Relaxed structures: I4/mmm WSi2(001) on I41/amd YSi2(001)

8 cells of WSi2(001) on 5 of YSi2(001), with [1-10] along [2-10]; the film is strained by −2.5% and −2.5% in the plane and +1.0% along its normal. The learned potential PET-MAD placed the film on the substrate, for up to three pairs of terminations. DFT then relaxed up to 6 Å on each side of the interface, with the rest of the substrate held and the rest of the film rigid, and the same atoms of each slab alone.

The strained slab of I4/mmm WSi2(001) alone (48 Si and 24 W atoms), relaxed in r2SCAN+rVV10:
72
Lattice="3.9527 7.9054 0 -7.9054 3.9527 0 0 0 24" pbc="T T F"
Si -2.394 2.967 6.758
Si 0.571 3.954 6.758
Si -6.347 4.943 6.758
Si -3.382 5.931 6.758
Si -0.418 6.92 6.758
Si 2.547 7.907 6.758
Si -4.371 8.896 6.758
Si -1.406 9.883 6.758
W -0.418 1.979 8.093
W -4.37 3.955 8.093
W -1.406 4.943 8.093
W 1.559 5.931 8.093
W -5.358 6.919 8.093
W -2.394 7.908 8.093
W 0.571 8.896 8.093
W -3.382 10.872 8.093
Si -2.394 2.967 9.36
Si 0.571 3.955 9.36
Si -6.347 4.943 9.36
Si -3.382 5.931 9.36
Si -0.418 6.92 9.36
Si 2.547 7.908 9.36
Si -4.37 8.896 9.36
Si -1.406 9.884 9.36
Si -0.418 1.979 10.661
Si -4.371 3.956 10.661
Si -1.406 4.944 10.661
Si 1.558 5.932 10.661
Si -5.359 6.92 10.661
Si -2.395 7.908 10.661
Si 0.57 8.897 10.661
Si -3.383 10.873 10.661
W -2.394 2.968 12
W 0.57 3.956 12
W -6.347 4.944 12
W -3.383 5.932 12
W -0.418 6.92 12
W 2.546 7.909 12
W -4.371 8.897 12
W -1.406 9.885 12
Si -0.418 1.978 13.311
Si -4.371 3.954 13.311
Si -1.406 4.942 13.311
Si 1.558 5.931 13.311
Si -5.359 6.919 13.311
Si -2.394 7.907 13.311
Si 0.57 8.895 13.311
Si -3.383 10.871 13.311
Si -2.393 2.965 14.631
Si 0.571 3.954 14.631
Si -6.346 4.942 14.631
Si -3.381 5.93 14.631
Si -0.417 6.918 14.631
Si 2.548 7.906 14.631
Si -4.37 8.894 14.631
Si -1.405 9.883 14.631
W -0.418 1.978 15.879
W -4.37 3.955 15.879
W -1.406 4.943 15.879
W 1.559 5.931 15.879
W -5.358 6.919 15.879
W -2.394 7.907 15.879
W 0.571 8.896 15.879
W -3.382 10.872 15.879
Si -2.391 2.966 17.226
Si 0.574 3.955 17.226
Si -6.343 4.943 17.226
Si -3.379 5.931 17.226
Si -0.414 6.919 17.226
Si 2.55 7.907 17.226
Si -4.367 8.896 17.226
Si -1.403 9.884 17.226
